Relaxed structures from a DFT study of these cases:
- an O vacancy with added F near the interface of amorphous SiO2 on amorphous InGaZnO4 (model 2)
- an O vacancy near the interface of amorphous SiO2 on amorphous InGaZnO4 (model 2)

They can include metastable forms and reference structures, such as a clean host or a free molecule. Learned potentials proposed many of the starting structures, and made any amorphous part.

A periodic cell (FGa20In20O149Si35Zn20, charge -2, net moment 1 μB), relaxed in r2SCAN:
245
Lattice="11 0 0 0 11 0 0 0 26.7144" pbc="T T T"
O 7.007 1.481 0.144
In 8.415 5.868 0.137
In 0.012 9.025 0.057
O 3.487 9.042 0.132
Zn 9.023 1.13 0.224
O 7.238 4.007 0.528
Zn 10.7 3.515 0.625
O 6.723 7.019 0.756
O 6.818 9.607 0.942
O 9.768 10.52 0.984
Ga 2.568 10.517 1.115
Zn 2.65 7.551 1.248
O 9.713 7.743 1.218
Zn 6.075 0.392 1.425
O 3.951 6.23 1.674
O 4.246 0.016 1.815
O 9.508 2.381 1.756
Zn 2.334 2.54 1.758
O 1.434 9.17 1.803
O 1.002 4.047 2.015
O 9.067 5.307 2.104
O 1.619 0.834 2.15
In 8.504 9.184 2.263
Zn 10.553 0.722 2.445
Zn 10.68 6.535 2.376
In 7.871 3.414 2.565
In 5.707 6.66 2.589
O 3.597 3.335 2.888
O 1.474 6.82 2.918
O 6.556 1.841 3.171
In 2.837 5.227 3.187
O 7.47 7.613 3.462
Ga 4.516 10.212 3.48
O 8.913 10.792 3.526
O 6.716 5.026 3.622
Ga 1.596 8.568 3.641
O 3.501 8.707 3.699
O 6.329 10.155 3.748
In 0.051 3.621 3.832
Ga 8.469 5.946 3.857
Zn 4.794 2.347 3.99
O 0.133 1.626 4.226
Zn 1.886 0.81 4.278
Ga 7.332 0.623 4.431
O 9.093 4.042 4.392
O 4.42 6.235 4.423
O 10.053 6.718 4.414
O 3.829 0.603 4.488
O 0.884 10 4.614
Zn 10.063 0.089 5.143
O 1.57 4.628 5.065
Zn 6.865 8.645 5.118
Ga 5.712 5.115 5.321
Ga 3.692 7.688 5.463
O 1.772 7.77 5.54
O 8.6 1.344 5.619
O 4.569 3.589 5.57
O 5.001 8.997 5.956
Ga 2.767 3.586 6.125
In 0.238 6.313 6.12
O 6.63 6.72 6.121
O 8.277 9.567 6.097
O 6.153 0.956 6.19
O 2.334 1.772 6.276
In 9.011 3.238 6.414
O 7.014 4.213 6.415
In 4.273 0.064 6.511
Ga 1.061 9.466 6.466
O 10.952 10.962 6.931
O 3.956 6.661 7.049
O 9.523 5.296 7.142
Zn 7.832 0.381 7.275
Zn 6.113 2.672 7.261
Ga 7.705 5.786 7.333
O 2.659 9.873 7.266
Ga 0.869 1.47 7.421
O 10.867 3.007 7.417
Zn 5.546 7.743 7.494
O 10.85 8.304 7.451
Ga 9.033 8.831 7.571
O 2.81 4.085 7.885
O 8.019 2.255 8.124
O 1.059 6.085 8.206
Ga 2.955 5.915 8.372
O 8.18 7.403 8.368
O 4.403 0.61 8.582
Zn 10.955 4.509 8.652
O 8.363 10.129 8.779
Zn 3.327 2.484 8.873
O 5.39 3.044 9.011
O 1.642 1.424 9.1
O 7.161 5.244 9.084
O 5.401 8.735 9.061
Ga 0.654 7.802 9.234
In 3.516 9.704 9.174
O 2.566 7.742 9.586
Ga 8.579 2.702 9.801
O 4.118 5.714 9.844
Ga 8.697 6.171 9.819
Ga 5.624 4.627 9.925
O 0.507 9.565 10.039
Zn 9.849 10.572 9.983
O 9.935 1.507 10.179
O 9.472 4.382 10.162
O 10.321 7.056 10.257
In 7.046 8.959 10.271
In 5.244 1.309 10.439
Ga 0.668 2.004 10.524
O 3.665 2.633 10.861
O 1.029 3.812 10.872
O 7.345 2.16 11.108
Ga 3.667 7.09 11.137
O 3.501 10.607 11.069
O 7.878 7.132 11.188
O 6.108 10.603 11.355
O 8.763 9.752 11.517
Ga 2.736 3.928 11.667
In 1.57 10.128 11.746
O 5.875 4.733 11.764
Zn 10.572 4.694 11.912
O 5.278 7.84 11.88
O 0.875 1.102 12.105
In 9.668 7.952 12.236
O 2.941 5.707 12.262
O 2.701 8.293 12.325
In 7.699 0.425 12.393
Zn 6.886 3.378 12.669
In 4.432 9.652 12.743
In 6.683 6.413 12.755
O 10.771 6.303 12.892
Zn 1.45 7.074 13.195
O 0.293 9.074 13.337
O 6.204 1.808 13.508
O 2.609 3.426 13.453
O 8.061 4.722 13.54
O 10.334 3.448 13.628
O 8.171 7.589 13.842
O 2.41 10.561 13.816
O 8.957 0.747 13.905
In 0.975 2.102 13.889
In 3.454 5.114 14.266
O 5.555 10.453 14.264
O 5.303 6.21 14.42
Si 1.128 9.887 14.499
Si 9.157 4.079 14.571
Si 5.616 0.978 14.774
O 0.15 0.081 15.048
Si 9.514 0.006 15.187
O 2.179 6.519 15.174
O 4.172 1.567 15.253
Si 8.184 8.116 15.363
O 8.956 9.517 15.385
O 8.274 3.039 15.463
O 4.061 8.254 15.577
Si 5.321 7.242 15.695
O 1.638 2.458 15.761
O 9.834 4.999 15.753
O 6.628 8.136 15.838
O 1.461 8.953 15.772
O 6.584 1.147 16.088
Si 3.168 2.428 16.148
Si 2.56 7.822 16.078
O 3.848 4.011 16.182
O 9.176 0.808 16.548
Si 7.963 1.87 16.523
O 8.91 7.253 16.511
O 5.102 6.228 16.951
Si 9.36 5.819 17.06
Si 4.603 4.777 17.445
O 3.198 1.983 17.698
O 2.659 7.719 17.692
O 5.834 3.897 17.935
O 8.145 5.101 17.863
O 7.927 2.458 18.036
O 10.509 6.075 18.176
O 0.811 0.745 18.339
Si 7.34 3.87 18.53
O 3.576 4.971 18.652
Si 2.011 1.794 18.77
Si 3.756 8.201 18.832
O 1.365 3.204 19.231
O 9.896 9.717 19.209
O 3.499 9.686 19.424
Si 10.983 10.922 19.483
Si 10.77 6.397 19.736
F 1.121 7.199 19.819
O 2.811 1.166 20.03
O 7.339 3.967 20.14
O 3.664 7.171 20.091
Si 3.724 5.562 20.163
O 10.159 1.05 20.334
O 9.691 7.386 20.429
O 1.141 10.211 20.385
O 10.97 5.007 20.543
Si 2.7 10.617 20.476
Si 9.328 8.96 20.576
Si 1.222 3.968 20.654
O 5.163 5.238 20.77
O 7.741 9.051 20.944
O 2.542 4.853 20.997
Si 6.441 4.492 21.392
Si 9.513 0.544 21.739
O 7.884 0.54 21.751
O 1.057 2.836 21.79
O 9.93 9.931 21.783
O 3.221 10.55 21.977
O 5.869 3.244 22.241
Si 7.287 10.06 22.169
O 7.274 5.515 22.297
O 5.693 9.943 22.269
O 10.095 1.479 22.909
Si 4.435 10.634 23.021
Si 0.495 2.263 23.186
O 4.927 1.114 23.421
O 9.591 5.066 23.407
O 8.743 7.473 23.357
Si 8.222 5.94 23.549
Si 5.329 2.655 23.632
O 7.91 9.842 23.654
O 1.422 1.241 24.04
O 3.964 3.378 24.178
O 0.42 3.5 24.191
O 0.946 6.007 24.268
O 3.893 9.9 24.334
Si 8.868 8.733 24.378
Si 10.755 4.923 24.5
O 6.495 2.877 24.742
O 3.239 7.351 24.788
O 10.335 9.167 24.81
O 7.553 5.717 24.967
Si 2.068 6.384 25.379
Si 4.001 8.673 25.376
O 5.589 8.392 25.47
Si 1.228 1.277 25.672
Si 3.479 3.534 25.72
O 8.136 8.332 25.782
O 2.766 4.97 25.893
O 10.219 4.92 26.044
O 10.797 1.835 26.177
O 2.394 2.38 26.243
O 1.561 10.817 26.259
Si 6.398 2.936 26.373
O 4.785 3.195 26.649
O 1.309 7.157 26.571
Si 6.734 8.386 26.586

A periodic cell (FGa20In20O149Si35Zn20, charge -1, net moment 2 μB), relaxed in r2SCAN:
245
Lattice="11 0 0 0 11 0 0 0 26.7144" pbc="T T T"
O 6.983 1.464 0.138
In 8.417 5.816 0.127
O 3.502 9.044 0.134
In 10.986 9.024 0.061
Zn 9.024 1.15 0.235
O 7.249 3.973 0.541
Zn 10.716 3.511 0.63
O 6.719 6.94 0.751
O 6.782 9.514 0.908
O 9.74 10.529 0.985
Zn 5.917 0.226 1.061
Ga 2.538 10.511 1.114
Zn 2.646 7.552 1.241
O 9.704 7.773 1.255
O 3.951 6.24 1.685
O 4.22 0.035 1.801
O 9.516 2.392 1.773
Zn 2.34 2.54 1.758
O 1.425 9.165 1.808
O 1.009 4.056 2.023
O 9.076 5.316 2.113
O 1.611 0.836 2.158
In 8.478 9.216 2.265
Zn 10.684 6.562 2.38
Zn 10.548 0.724 2.457
In 7.885 3.43 2.593
In 5.709 6.667 2.597
O 3.561 3.334 2.936
O 1.477 6.83 2.933
In 2.835 5.24 3.194
O 6.585 1.967 3.322
O 7.465 7.637 3.459
Ga 4.548 10.251 3.475
O 8.928 10.811 3.533
O 6.733 5.061 3.642
Ga 1.614 8.583 3.645
O 3.518 8.745 3.702
In 0.057 3.621 3.826
O 6.352 10.18 3.754
Ga 8.475 5.973 3.857
Zn 4.809 2.386 4.018
O 0.145 1.636 4.245
Zn 1.899 0.822 4.279
Ga 7.346 0.659 4.429
O 9.122 4.064 4.41
O 4.424 6.254 4.423
O 10.054 6.741 4.428
O 3.843 0.624 4.489
O 0.898 10.011 4.619
O 1.552 4.643 5.08
Zn 6.873 8.674 5.12
Zn 10.069 0.09 5.155
Ga 5.718 5.137 5.332
Ga 3.704 7.71 5.463
O 1.782 7.779 5.543
O 8.614 1.343 5.644
O 4.561 3.629 5.594
O 5.014 9.012 5.963
Ga 2.761 3.608 6.138
In 0.238 6.331 6.126
O 6.638 6.732 6.126
O 8.297 9.571 6.099
O 6.159 0.964 6.225
O 2.348 1.79 6.286
In 9.018 3.244 6.42
O 7.024 4.224 6.416
In 4.281 0.079 6.516
Ga 1.074 9.477 6.468
O 10.968 10.969 6.937
O 3.963 6.674 7.045
O 9.536 5.306 7.138
Zn 7.837 0.388 7.287
Zn 6.126 2.685 7.267
Ga 7.718 5.794 7.331
O 2.674 9.881 7.267
Ga 0.876 1.48 7.423
O 10.875 3.017 7.42
O 10.858 8.316 7.45
Zn 5.556 7.752 7.494
Ga 9.039 8.839 7.577
O 2.798 4.105 7.899
O 8.025 2.269 8.134
O 1.059 6.097 8.199
Ga 2.958 5.939 8.372
O 8.191 7.406 8.366
O 4.404 0.618 8.591
Zn 10.974 4.512 8.662
O 8.363 10.131 8.784
Zn 3.327 2.499 8.875
O 5.387 3.058 9.009
O 1.648 1.433 9.1
O 7.169 5.25 9.079
O 5.407 8.741 9.059
Ga 0.653 7.813 9.234
In 3.526 9.711 9.177
O 2.565 7.75 9.576
Ga 8.584 2.706 9.811
O 4.13 5.735 9.835
Ga 8.7 6.176 9.819
Ga 5.63 4.641 9.921
O 0.496 9.572 10.041
Zn 9.836 10.58 10.003
O 9.942 1.513 10.18
O 9.478 4.388 10.16
O 10.322 7.062 10.252
In 7.038 8.96 10.285
In 5.253 1.327 10.436
Ga 0.674 2.006 10.526
O 3.67 2.638 10.862
O 1.033 3.818 10.86
O 7.342 2.159 11.106
Ga 3.673 7.09 11.141
O 3.493 10.601 11.069
O 7.876 7.135 11.184
O 6.097 10.616 11.338
O 8.744 9.752 11.523
Ga 2.735 3.925 11.672
In 1.565 10.127 11.743
O 5.884 4.741 11.755
Zn 10.576 4.693 11.915
O 5.283 7.856 11.876
O 0.888 1.107 12.105
In 9.664 7.955 12.24
O 2.956 5.7 12.262
O 2.697 8.284 12.313
In 7.665 0.418 12.416
Zn 6.891 3.386 12.669
In 6.683 6.416 12.758
In 4.41 9.651 12.756
O 10.774 6.307 12.881
Zn 1.453 7.069 13.203
O 0.293 9.076 13.321
O 6.189 1.822 13.499
O 2.598 3.425 13.452
O 8.066 4.731 13.525
O 10.333 3.456 13.618
O 8.171 7.589 13.835
O 2.42 10.539 13.807
O 8.969 0.749 13.882
In 0.961 2.104 13.895
O 5.578 10.463 14.234
In 3.45 5.104 14.276
O 5.295 6.207 14.407
Si 1.129 9.881 14.492
Si 9.155 4.086 14.565
Si 5.612 0.985 14.769
O 0.154 0.083 15.028
Si 9.515 0.008 15.172
O 4.162 1.552 15.249
O 2.178 6.519 15.162
O 8.269 3.039 15.441
Si 8.183 8.117 15.359
O 8.953 9.521 15.364
O 4.056 8.254 15.558
O 9.828 5.004 15.747
Si 5.315 7.239 15.686
O 1.634 2.451 15.759
O 6.623 8.133 15.822
O 1.452 8.944 15.761
O 6.586 1.15 16.074
Si 2.559 7.821 16.074
Si 3.163 2.416 16.151
O 3.846 3.999 16.174
O 9.179 0.815 16.528
Si 7.965 1.875 16.512
O 8.91 7.257 16.505
O 5.089 6.222 16.936
Si 9.356 5.822 17.059
Si 4.599 4.77 17.44
O 3.193 1.971 17.698
O 2.661 7.721 17.685
O 5.833 3.893 17.924
O 8.138 5.104 17.856
O 7.932 2.462 18.021
O 10.506 6.072 18.173
O 0.808 0.734 18.346
Si 7.339 3.869 18.523
O 3.569 4.963 18.643
Si 2.008 1.782 18.776
Si 3.755 8.199 18.833
O 1.363 3.193 19.232
O 9.893 9.71 19.216
O 3.499 9.677 19.436
Si 10.981 10.913 19.491
Si 10.769 6.39 19.734
F 1.119 7.192 19.814
O 2.811 1.156 20.035
O 7.335 3.953 20.133
O 3.664 7.161 20.084
Si 3.719 5.553 20.156
O 10.157 1.038 20.347
O 9.688 7.376 20.43
O 1.139 10.202 20.393
O 10.967 4.999 20.54
Si 2.696 10.608 20.485
Si 9.326 8.949 20.58
Si 1.219 3.961 20.652
O 5.16 5.224 20.758
O 7.738 9.041 20.946
O 2.54 4.846 20.994
Si 6.435 4.479 21.383
O 7.888 0.527 21.781
Si 9.516 0.53 21.753
O 1.058 2.832 21.793
O 9.926 9.914 21.795
O 3.21 10.544 21.991
O 5.861 3.237 22.243
Si 7.283 10.044 22.174
O 7.269 5.5 22.289
O 5.688 9.946 22.263
O 10.105 1.464 22.922
Si 4.434 10.632 23.022
Si 0.502 2.252 23.187
O 4.918 1.111 23.437
O 9.578 5.014 23.409
O 8.766 7.432 23.356
Si 8.219 5.907 23.541
Si 5.319 2.653 23.632
O 7.886 9.793 23.663
O 1.43 1.233 24.048
O 3.955 3.377 24.186
O 0.436 3.486 24.202
O 0.918 6.005 24.275
O 3.919 9.896 24.349
Si 8.866 8.696 24.372
Si 10.747 4.899 24.497
O 6.48 2.877 24.751
O 3.198 7.353 24.785
O 10.32 9.16 24.82
O 7.547 5.684 24.96
Si 2.039 6.38 25.384
Si 3.992 8.652 25.37
O 5.57 8.307 25.456
Si 1.223 1.274 25.675
Si 3.466 3.536 25.724
O 8.139 8.261 25.775
O 2.746 4.969 25.902
O 10.219 4.901 26.048
O 10.795 1.835 26.189
O 2.391 2.374 26.261
O 1.543 10.809 26.264
Si 6.382 2.935 26.377
O 1.29 7.153 26.586
Si 6.727 8.283 26.554
O 4.773 3.201 26.663

A periodic cell (FGa20In20O149Si35Zn20, charge +1), relaxed in r2SCAN:
245
Lattice="11 0 0 0 11 0 0 0 26.7144" pbc="T T T"
O 6.975 1.462 0.11
In 8.407 5.8 0.109
In 10.997 9.041 0.082
O 3.519 9.063 0.138
Zn 9.014 1.161 0.24
O 7.252 3.964 0.522
Zn 10.711 3.528 0.632
O 6.723 6.927 0.75
O 6.787 9.506 0.903
Zn 5.903 0.21 1.007
O 9.739 10.547 0.993
Ga 2.55 10.521 1.129
Zn 2.66 7.564 1.236
O 9.718 7.799 1.279
O 3.959 6.248 1.686
O 4.232 0.048 1.805
O 9.521 2.404 1.782
Zn 2.343 2.551 1.757
O 1.443 9.171 1.818
O 1.009 4.071 2.024
O 9.081 5.322 2.099
O 1.618 0.847 2.169
In 8.478 9.23 2.267
Zn 10.696 6.569 2.371
Zn 10.552 0.73 2.461
In 7.884 3.438 2.587
In 5.718 6.665 2.596
O 1.484 6.834 2.938
O 3.546 3.34 2.957
In 2.839 5.251 3.192
O 6.592 1.985 3.339
O 7.469 7.639 3.458
Ga 4.563 10.258 3.475
O 8.936 10.815 3.54
O 6.745 5.066 3.64
Ga 1.627 8.587 3.647
O 3.53 8.752 3.708
In 0.057 3.616 3.814
Ga 8.485 5.979 3.845
O 6.365 10.184 3.758
Zn 4.812 2.391 4.019
Zn 1.908 0.828 4.28
O 0.151 1.641 4.254
Ga 7.355 0.666 4.427
O 9.134 4.069 4.405
O 4.434 6.258 4.419
O 10.063 6.735 4.427
O 3.853 0.626 4.493
O 0.909 10.013 4.622
O 1.541 4.643 5.081
Zn 6.883 8.68 5.119
Zn 10.076 0.09 5.158
Ga 5.724 5.14 5.331
Ga 3.714 7.715 5.459
O 1.787 7.777 5.545
O 8.621 1.343 5.646
O 4.563 3.639 5.596
O 5.025 9.014 5.963
Ga 2.762 3.613 6.133
In 0.245 6.337 6.121
O 6.647 6.733 6.124
O 8.306 9.571 6.103
O 6.166 0.965 6.229
O 2.352 1.796 6.28
In 9.021 3.243 6.412
O 7.034 4.226 6.409
In 4.293 0.076 6.513
Ga 1.082 9.48 6.467
O 10.974 10.968 6.938
O 3.971 6.673 7.037
O 9.548 5.308 7.123
Zn 7.847 0.385 7.286
Zn 6.135 2.687 7.258
Ga 7.729 5.794 7.324
O 2.684 9.88 7.263
Ga 0.881 1.482 7.414
O 10.875 3.015 7.412
Zn 5.565 7.748 7.486
O 10.866 8.317 7.45
Ga 9.047 8.838 7.579
O 2.795 4.106 7.895
O 8.03 2.269 8.13
O 1.064 6.097 8.185
Ga 2.964 5.94 8.361
O 8.207 7.399 8.362
O 4.409 0.616 8.587
Zn 10.978 4.512 8.644
O 8.366 10.124 8.788
Zn 3.325 2.502 8.874
O 5.386 3.061 8.996
O 5.419 8.742 9.046
O 1.652 1.433 9.092
O 7.18 5.245 9.07
Ga 0.657 7.809 9.23
In 3.537 9.707 9.168
O 2.568 7.751 9.568
Ga 8.591 2.702 9.804
O 4.138 5.737 9.822
Ga 8.71 6.169 9.812
Ga 5.636 4.643 9.906
Zn 9.835 10.575 10.008
O 9.491 4.382 10.144
O 0.488 9.559 10.054
O 9.943 1.506 10.183
O 10.338 7.043 10.252
In 7.039 8.952 10.285
In 5.271 1.334 10.415
Ga 0.678 1.994 10.52
O 3.686 2.63 10.861
O 1.045 3.802 10.861
O 7.341 2.156 11.094
Ga 3.682 7.08 11.132
O 3.491 10.588 11.057
O 7.89 7.129 11.177
O 6.1 10.623 11.318
O 8.74 9.74 11.527
Ga 2.743 3.907 11.676
O 5.889 4.741 11.739
In 1.572 10.111 11.745
O 5.301 7.862 11.839
Zn 10.594 4.693 11.897
O 0.894 1.089 12.095
In 9.672 7.944 12.234
O 2.961 5.688 12.253
O 2.717 8.269 12.312
In 7.665 0.412 12.41
Zn 6.876 3.378 12.657
In 6.686 6.415 12.74
In 4.424 9.649 12.732
O 10.78 6.294 12.883
Zn 1.457 7.067 13.188
O 0.305 9.047 13.326
O 6.194 1.81 13.491
O 2.594 3.419 13.461
O 8.054 4.717 13.525
O 10.329 3.439 13.6
O 8.184 7.566 13.835
O 2.424 10.519 13.803
O 8.96 0.742 13.883
In 0.955 2.086 13.879
O 5.599 10.442 14.214
In 3.443 5.104 14.271
O 5.263 6.248 14.354
Si 9.148 4.057 14.542
Si 1.133 9.867 14.493
Si 5.619 0.964 14.757
O 0.15 0.067 15.016
O 4.161 1.519 15.225
O 2.191 6.523 15.18
Si 9.513 10.998 15.168
O 8.27 3.032 15.449
Si 8.189 8.108 15.351
O 8.952 9.51 15.366
O 4.07 8.264 15.631
O 9.833 4.98 15.734
Si 5.314 7.224 15.674
O 1.619 2.401 15.752
O 6.64 8.087 15.833
O 1.459 8.948 15.78
O 6.584 1.138 16.07
Si 3.153 2.375 16.121
Si 2.564 7.825 16.088
O 3.814 3.961 16.165
O 9.181 0.802 16.529
Si 7.963 1.858 16.509
O 8.945 7.257 16.509
O 5.079 6.141 16.856
Si 9.319 5.795 17.01
Si 4.582 4.73 17.417
O 3.195 1.931 17.674
O 2.625 7.712 17.715
O 5.816 3.856 17.91
O 8.141 5.098 17.872
O 7.935 2.456 18.022
O 10.48 6.022 18.207
O 0.79 0.713 18.342
Si 7.311 3.85 18.513
O 3.583 4.961 18.648
F 5.095 8 18.609
Si 2.013 1.74 18.743
Si 3.565 8.121 18.976
O 1.361 3.156 19.219
O 9.889 9.705 19.249
O 3.42 9.621 19.492
Si 10.96 10.934 19.507
Si 10.522 6.174 19.766
O 2.808 1.135 20.019
O 7.307 4 20.12
Si 3.698 5.509 20.177
O 3.214 7.058 20.151
O 10.126 1.051 20.358
O 1.106 10.217 20.425
O 9.974 7.432 20.515
Si 2.667 10.61 20.524
O 0.155 5.02 20.604
Si 9.386 8.989 20.643
Si 1.327 3.825 20.682
O 5.194 5.422 20.724
O 7.807 8.946 21.002
O 2.673 4.626 21.052
Si 6.42 4.579 21.367
O 7.865 0.475 21.758
Si 9.488 0.552 21.773
O 1.034 2.725 21.793
O 9.957 9.949 21.844
O 3.207 10.544 22.015
O 5.79 3.374 22.23
O 7.331 5.566 22.234
O 5.686 9.892 22.248
Si 7.283 9.993 22.19
O 10.043 1.497 22.946
Si 4.462 10.64 23.013
Si 0.47 2.227 23.224
O 4.973 1.135 23.323
O 9.604 5.02 23.379
O 8.829 7.441 23.365
Si 8.251 5.924 23.53
Si 5.302 2.685 23.6
O 7.883 9.776 23.681
O 1.389 1.202 24.072
O 3.917 3.341 24.178
O 0.465 3.504 24.178
O 0.927 6.025 24.267
Si 8.885 8.7 24.396
O 3.972 9.95 24.373
Si 10.764 4.912 24.488
O 6.462 2.893 24.722
O 3.193 7.396 24.773
O 10.324 9.197 24.844
O 7.555 5.677 24.929
Si 2.05 6.404 25.377
Si 4.007 8.678 25.371
O 5.579 8.3 25.453
Si 1.208 1.275 25.702
Si 3.455 3.541 25.719
O 8.151 8.229 25.783
O 2.759 4.989 25.884
O 10.22 4.907 26.031
O 10.781 1.854 26.19
O 2.373 2.388 26.271
O 1.537 10.816 26.292
Si 6.375 2.936 26.353
O 4.768 3.204 26.649
O 1.299 7.165 26.587
Si 6.733 8.271 26.554

A periodic cell (FGa20In20O149Si35Zn20, charge +1), relaxed in r2SCAN:
245
Lattice="11 0 0 0 11 0 0 0 26.7144" pbc="T T T"
O 6.982 1.458 0.139
In 8.403 5.808 0.109
In 10.992 9.037 0.073
Zn 9.018 1.158 0.241
O 3.515 9.063 0.15
O 7.248 3.964 0.523
Zn 10.712 3.524 0.625
O 6.701 6.928 0.737
O 6.796 9.507 0.911
Zn 5.906 0.207 1.03
O 9.742 10.543 0.992
Ga 2.539 10.527 1.118
Zn 2.657 7.57 1.249
O 9.716 7.795 1.276
Zn 2.34 2.554 1.746
O 3.953 6.248 1.688
O 4.223 0.052 1.803
O 9.526 2.407 1.785
O 1.434 9.178 1.817
O 1.007 4.076 2.021
O 9.071 5.325 2.1
O 1.613 0.852 2.16
In 8.484 9.227 2.268
Zn 10.694 6.563 2.366
Zn 10.553 0.729 2.456
In 7.882 3.439 2.583
In 5.715 6.663 2.592
O 1.478 6.837 2.941
O 3.537 3.338 2.957
In 2.834 5.251 3.192
O 6.589 1.989 3.337
O 7.464 7.641 3.456
Ga 4.552 10.262 3.472
O 8.93 10.817 3.538
O 6.742 5.067 3.643
Ga 1.618 8.591 3.646
O 3.523 8.756 3.71
In 0.052 3.615 3.805
Ga 8.48 5.981 3.845
O 6.355 10.188 3.757
Zn 4.809 2.397 4.016
Zn 1.905 0.832 4.273
O 0.15 1.642 4.253
Ga 7.35 0.669 4.424
O 9.132 4.071 4.405
O 4.431 6.262 4.417
O 10.058 6.739 4.425
O 3.847 0.631 4.49
O 0.903 10.017 4.621
O 1.535 4.644 5.079
Zn 6.874 8.682 5.115
Zn 10.073 0.096 5.154
Ga 5.72 5.145 5.332
Ga 3.709 7.718 5.457
O 1.782 7.781 5.546
O 8.617 1.347 5.642
O 4.558 3.644 5.593
O 5.02 9.016 5.968
Ga 2.757 3.616 6.131
In 0.24 6.338 6.117
O 6.644 6.736 6.128
O 8.297 9.573 6.1
O 6.162 0.97 6.227
O 2.352 1.799 6.284
In 9.018 3.247 6.409
O 7.029 4.229 6.413
In 4.289 0.081 6.508
Ga 1.076 9.483 6.465
O 10.968 10.97 6.937
O 3.969 6.672 7.031
O 9.542 5.312 7.126
Zn 7.845 0.387 7.279
Zn 6.135 2.688 7.261
Ga 7.723 5.795 7.329
O 2.678 9.887 7.259
Ga 0.877 1.483 7.413
O 10.871 3.016 7.412
O 10.858 8.317 7.443
Zn 5.558 7.75 7.49
Ga 9.04 8.837 7.573
O 2.796 4.108 7.894
O 8.033 2.268 8.128
O 1.06 6.096 8.18
Ga 2.963 5.943 8.357
O 8.195 7.406 8.368
O 4.412 0.616 8.583
Zn 10.975 4.513 8.642
O 8.364 10.128 8.782
Zn 3.328 2.496 8.86
O 5.396 3.061 9.002
O 1.65 1.432 9.089
O 7.181 5.245 9.079
O 5.406 8.724 9.066
Ga 0.655 7.81 9.221
In 3.531 9.71 9.161
O 2.568 7.745 9.549
Ga 8.594 2.703 9.801
O 4.149 5.739 9.815
Ga 8.708 6.174 9.818
Ga 5.642 4.64 9.92
O 0.5 9.568 10.03
Zn 9.841 10.574 9.993
O 9.49 4.384 10.145
O 9.944 1.506 10.191
O 10.331 7.059 10.247
In 7.047 8.954 10.275
In 5.272 1.333 10.414
Ga 0.681 1.993 10.52
O 3.683 2.626 10.844
O 1.039 3.803 10.858
O 7.346 2.165 11.095
Ga 3.693 7.086 11.114
O 3.493 10.592 11.051
O 7.881 7.128 11.185
O 6.104 10.622 11.316
O 8.743 9.742 11.514
Ga 2.744 3.907 11.652
In 1.57 10.112 11.732
O 5.884 4.742 11.762
Zn 10.578 4.684 11.897
O 5.293 7.853 11.872
O 0.908 1.095 12.101
O 2.969 5.687 12.232
In 9.659 7.95 12.241
O 2.704 8.268 12.278
In 7.674 0.417 12.4
Zn 6.904 3.385 12.667
In 4.418 9.654 12.727
In 6.685 6.418 12.763
O 10.761 6.295 12.872
Zn 1.46 7.03 13.117
O 0.297 9.064 13.302
O 2.627 3.407 13.434
O 6.207 1.811 13.485
O 8.068 4.728 13.543
O 10.342 3.455 13.608
O 8.159 7.583 13.844
O 2.443 10.49 13.803
O 8.976 0.72 13.873
In 0.968 2.105 13.879
In 3.491 5.083 14.232
O 5.581 10.45 14.217
O 5.287 6.233 14.433
Si 1.135 9.857 14.476
Si 9.174 4.085 14.565
Si 5.626 0.972 14.752
O 0.175 0.069 15.014
O 2.181 6.489 15.076
O 4.176 1.544 15.23
Si 9.534 10.983 15.158
Si 8.169 8.115 15.365
O 8.989 9.489 15.371
O 8.307 3.036 15.458
O 1.647 2.478 15.735
O 9.864 5.01 15.747
Si 5.31 7.246 15.725
O 4.03 8.244 15.672
O 6.609 8.157 15.835
O 1.432 8.913 15.761
Si 2.516 7.761 16.015
O 6.605 1.138 16.055
Si 3.178 2.421 16.118
O 3.894 3.996 16.155
O 9.2 0.787 16.515
Si 7.989 1.849 16.499
O 8.861 7.231 16.524
O 5.095 6.242 16.988
Si 9.387 5.821 17.053
Si 4.664 4.749 17.42
O 2.499 7.487 17.63
O 3.181 1.963 17.664
O 5.931 3.909 17.877
O 8.282 5.053 17.949
O 7.969 2.409 18.02
O 10.568 6.176 18.158
O 0.749 0.772 18.384
Si 7.41 3.82 18.534
Si 2.013 1.771 18.75
O 3.638 4.842 18.65
Si 2.703 7.944 19.129
O 1.384 3.181 19.248
O 9.861 9.759 19.253
O 3.045 9.453 19.448
Si 10.859 0.039 19.538
Si 10.755 6.466 19.712
F 1.095 7.6 19.698
O 2.869 1.087 19.955
O 7.379 3.872 20.144
O 3.486 6.98 20.098
Si 3.815 5.39 20.164
O 9.968 1.13 20.352
O 0.261 5.197 20.526
O 9.759 7.448 20.475
Si 2.57 10.618 20.526
Si 9.29 9.018 20.624
O 0.981 10.415 20.555
Si 1.314 3.93 20.677
O 5.3 5.306 20.696
O 7.708 9.036 20.98
O 2.732 4.615 21.062
Si 6.506 4.473 21.379
O 7.777 0.539 21.846
Si 9.399 0.606 21.792
O 0.965 2.831 21.786
O 9.848 9.996 21.834
O 3.201 10.479 21.966
O 5.829 3.295 22.242
O 7.364 5.495 22.248
Si 7.239 10.026 22.227
O 5.649 9.884 22.307
O 10.017 1.535 22.947
Si 4.406 10.624 23.026
Si 0.446 2.266 23.212
O 4.879 1.126 23.348
O 9.639 5.033 23.39
O 8.798 7.443 23.354
Si 8.27 5.909 23.529
Si 5.293 2.658 23.615
O 7.859 9.776 23.705
O 1.369 1.217 24.039
O 3.933 3.371 24.184
O 0.474 3.507 24.218
O 0.952 6.027 24.277
Si 8.87 8.693 24.392
O 3.882 9.935 24.371
Si 10.783 4.923 24.508
O 6.456 2.843 24.737
O 3.22 7.37 24.8
O 10.315 9.18 24.836
O 7.571 5.657 24.928
Si 2.063 6.396 25.4
O 5.582 8.358 25.448
Si 3.997 8.68 25.382
Si 1.203 1.275 25.675
Si 3.458 3.537 25.725
O 8.149 8.215 25.787
O 2.756 4.978 25.915
O 10.232 4.926 26.048
O 10.779 1.848 26.188
O 2.375 2.376 26.254
O 1.534 10.816 26.271
Si 6.373 2.922 26.367
O 1.302 7.167 26.595
Si 6.73 8.28 26.554
O 4.766 3.191 26.66
